Relaxed crystal structures

Mo4PdAu (Pmma), relaxed in r2SCAN:
{"group": "Pmma", "cell": {"a": 4.394, "b": 3.2, "c": 13.469}, "sites": [["Pd", "2e", 0.25, 0, 0.0958], ["Au", "2f", 0.25, 0.5, 0.9208], ["Mo", "2e", 0.25, 0, 0.7485], ["Mo", "2f", 0.25, 0.5, 0.2572], ["Mo", "2e", 0.25, 0, 0.4172], ["Mo", "2f", 0.25, 0.5, 0.5829]]}

Mo4PdAu (P2/m), relaxed in r2SCAN:
{"group": "P2/m", "cell": {"a": 4.471, "b": 3.158, "c": 13.491, "beta": 96.12}, "sites": [["Pd", "2m", 0.2268, 0, 0.0907], ["Au", "2n", 0.7271, 0.5, 0.0849], ["Mo", "2m", 0.6646, 0, 0.2549], ["Mo", "2n", 0.1667, 0.5, 0.2547], ["Mo", "2m", 0.2218, 0, 0.4173], ["Mo", "2n", 0.7216, 0.5, 0.4171]]}

CuMoSBr (P63/m), relaxed in r2SCAN:
{"group": "P6_3/m", "cell": {"a": 12.347, "c": 4.317}, "sites": [["Mo", "6h", 0.1321, 0.1207, 0.25], ["S", "6h", 0.2243, 0.983, 0.25], ["Cu", "6h", 0.4228, 0.0275, 0.25], ["Br", "6h", 0.4824, 0.8646, 0.25]]}

TaMo3PdHg (P2/m), relaxed in r2SCAN:
{"group": "P2/m", "cell": {"a": 4.443, "b": 3.214, "c": 13.943, "beta": 90.74}, "sites": [["Pd", "2m", 0.2492, 0, 0.0963], ["Hg", "2n", 0.7491, 0.5, 0.0808], ["Mo", "2m", 0.7391, 0, 0.259], ["Mo", "2n", 0.2397, 0.5, 0.2524], ["Ta", "2m", 0.2465, 0, 0.4183], ["Mo", "2n", 0.7464, 0.5, 0.4145]]}

Mo4PdHg (Pmma), relaxed in r2SCAN:
{"group": "Pmma", "cell": {"a": 4.436, "b": 3.172, "c": 13.85}, "sites": [["Mo", "2e", 0.25, 0, 0.0799], ["Mo", "2e", 0.25, 0, 0.7594], ["Mo", "2f", 0.25, 0.5, 0.2364], ["Mo", "2f", 0.25, 0.5, 0.9191], ["Pd", "2e", 0.25, 0, 0.3965], ["Hg", "2f", 0.25, 0.5, 0.5781]]}

TaMo7PdAu3 (C2/m), relaxed in r2SCAN:
{"group": "C2/m", "cell": {"a": 8.98, "b": 6.364, "c": 13.674, "beta": 96.11}, "sites": [["Pd", "4i", 0.112, 0, 0.092], ["Au", "4i", 0.1111, 0.5, 0.0868], ["Au", "8j", 0.3616, 0.252, 0.0871], ["Mo", "4i", 0.3324, 0, 0.2575], ["Mo", "4i", 0.3337, 0.5, 0.2565], ["Mo", "8j", 0.0842, 0.251, 0.2542], ["Ta", "4i", 0.1107, 0, 0.4176], ["Mo", "4i", 0.1116, 0.5, 0.4173], ["Mo", "8j", 0.361, 0.2487, 0.4163]]}

Mo4PdAu3C2 (P-3m1), relaxed in r2SCAN:
{"group": "P-3m1", "cell": {"a": 6.13, "c": 8.93}, "sites": [["Pd", "2d", "1/3", "2/3", 0.1303], ["Au", "6i", 0.8322, 0.1678, 0.1257], ["Mo", "2d", "1/3", "2/3", 0.6244], ["Mo", "6i", 0.8329, 0.1671, 0.6241], ["C", "1b", 0, 0, 0.5], ["C", "3f", 0.5, 0, 0.5]]}

Nb3MoPdHg3C2 (P-3m1), relaxed in r2SCAN:
{"group": "P-3m1", "cell": {"a": 6.315, "c": 9.304}, "sites": [["Pd", "2d", "1/3", "2/3", 0.1348], ["Hg", "6i", 0.8278, 0.1722, 0.1249], ["Mo", "2d", "1/3", "2/3", 0.6143], ["Nb", "6i", 0.8326, 0.1674, 0.6268], ["C", "1b", 0, 0, 0.5], ["C", "3f", 0.5, 0, 0.5]]}

Nb4Mo4PdHg3 (C2/m), relaxed in r2SCAN:
{"group": "C2/m", "cell": {"a": 9.144, "b": 6.556, "c": 14.079, "beta": 86.67}, "sites": [["Pd", "4i", 0.1601, 0, 0.1012], ["Hg", "4i", 0.1581, 0.5, 0.0811], ["Hg", "8j", 0.4083, 0.2562, 0.0931], ["Mo", "4i", 0.3966, 0, 0.2611], ["Mo", "4i", 0.3957, 0.5, 0.2634], ["Nb", "8j", 0.1459, 0.2521, 0.2607], ["Mo", "4i", 0.1324, 0, 0.4182], ["Mo", "4i", 0.1322, 0.5, 0.4193], ["Nb", "8j", 0.3821, 0.2497, 0.4197]]}

Nb2Mo4PdHg5C4 (R-3m), relaxed in r2SCAN:
{"group": "R-3m", "cell": {"a": 6.152, "c": 44.354}, "sites": [["Nb", "3a", 0, 0, 0], ["Nb", "9e", 0.5, 0, 0], ["C", "6c", 0, 0, 0.6984], ["C", "18h", 0.5009, 0.4991, 0.6967], ["Mo", "6c", 0, 0, 0.3887], ["Mo", "18h", 0.507, 0.493, 0.3893], ["Pd", "6c", 0, 0, 0.1115], ["Hg", "18h", 0.5002, 0.4998, 0.1086], ["Hg", "3b", 0, 0, 0.5], ["Hg", "9d", 0.5, 0, 0.5]]}

Nb2Mo4PdHg5C4 (P-3m1), relaxed in r2SCAN:
{"group": "P-3m1", "cell": {"a": 6.137, "c": 14.834}, "sites": [["Nb", "1a", 0, 0, 0], ["Nb", "3e", 0.5, 0, 0], ["C", "2d", "1/3", "2/3", 0.091], ["C", "6i", 0.8342, 0.1658, 0.0915], ["Mo", "2d", "1/3", "2/3", 0.8331], ["Mo", "6i", 0.8309, 0.1691, 0.8321], ["Pd", "2d", "1/3", "2/3", 0.3298], ["Hg", "6i", 0.8332, 0.1668, 0.3242], ["Hg", "1b", 0, 0, 0.5], ["Hg", "3f", 0.5, 0, 0.5]]}

VMo7PdAu3 (C2/m), relaxed in r2SCAN:
{"group": "C2/m", "cell": {"a": 8.94, "b": 6.286, "c": 13.575, "beta": 96.28}, "sites": [["Pd", "4i", 0.1125, 0, 0.0927], ["Au", "4i", 0.1111, 0.5, 0.0902], ["Au", "8j", 0.3619, 0.252, 0.0876], ["Mo", "4i", 0.3304, 0, 0.2601], ["Mo", "4i", 0.3347, 0.5, 0.2595], ["Mo", "8j", 0.0836, 0.2462, 0.2598], ["V", "4i", 0.1105, 0, 0.4193], ["Mo", "4i", 0.1117, 0.5, 0.4193], ["Mo", "8j", 0.3612, 0.2515, 0.4196]]}

VMo7PdAu3 (P2/m), relaxed in r2SCAN:
{"group": "P2/m", "cell": {"a": 4.482, "b": 3.145, "c": 27.084, "beta": 95.39}, "sites": [["Au", "2m", 0.2175, 0, 0.0449], ["Au", "2n", 0.7163, 0.5, 0.0461], ["Pd", "2m", 0.6518, 0, 0.1351], ["Au", "2n", 0.1523, 0.5, 0.1332], ["Mo", "2m", 0.0806, 0, 0.2175], ["Mo", "2n", 0.5868, 0.5, 0.2166], ["Mo", "2m", 0.6329, 0, 0.2981], ["Mo", "2n", 0.134, 0.5, 0.2979], ["V", "2m", 0.1814, 0, 0.3787], ["Mo", "2n", 0.6813, 0.5, 0.3783], ["Mo", "2m", 0.7268, 0, 0.459], ["Mo", "2n", 0.2267, 0.5, 0.4586]]}

VMo7PdAu3 (C2/m), relaxed in r2SCAN:
{"group": "C2/m", "cell": {"a": 8.981, "b": 6.282, "c": 27.035, "beta": 95.39}, "sites": [["Pd", "4i", 0.1145, 0, 0.0433], ["Au", "4i", 0.1106, 0.5, 0.0445], ["Au", "8j", 0.3625, 0.2571, 0.0438], ["Pd", "4i", 0.3254, 0.5, 0.1346], ["Au", "4i", 0.3289, 0, 0.1306], ["Au", "8j", 0.0776, 0.2448, 0.1316], ["Mo", "4i", 0.0404, 0, 0.2178], ["Mo", "4i", 0.042, 0.5, 0.2174], ["Mo", "8j", 0.2929, 0.2493, 0.2167], ["Mo", "4i", 0.3167, 0, 0.2981], ["Mo", "4i", 0.3163, 0.5, 0.2979], ["Mo", "8j", 0.0669, 0.2502, 0.298], ["V", "4i", 0.0904, 0, 0.3786], ["V", "4i", 0.0907, 0.5, 0.3786], ["Mo", "8j", 0.3404, 0.25, 0.3783], ["Mo", "4i", 0.3633, 0, 0.4589], ["Mo", "4i", 0.3633, 0.5, 0.459], ["Mo", "8j", 0.1132, 0.25, 0.4585]]}

VMo7PdAu3 (P42mc), relaxed in r2SCAN:
{"group": "P4_2mc", "cell": {"a": 5, "c": 15.074}, "sites": [["Au", "2c", 0, 0.5, 0], ["Au", "2c", 0, 0.5, 0.3261], ["Au", "2c", 0, 0.5, 0.6627], ["Mo", "4e", 0.2576, 0.5, 0.1633], ["Mo", "4e", 0.2473, 0.5, 0.4941], ["Mo", "4e", 0.2438, 0.5, 0.8309], ["Pd", "2a", 0, 0, 0.0828], ["V", "2a", 0, 0, 0.2505], ["Mo", "2a", 0, 0, 0.4081]]}
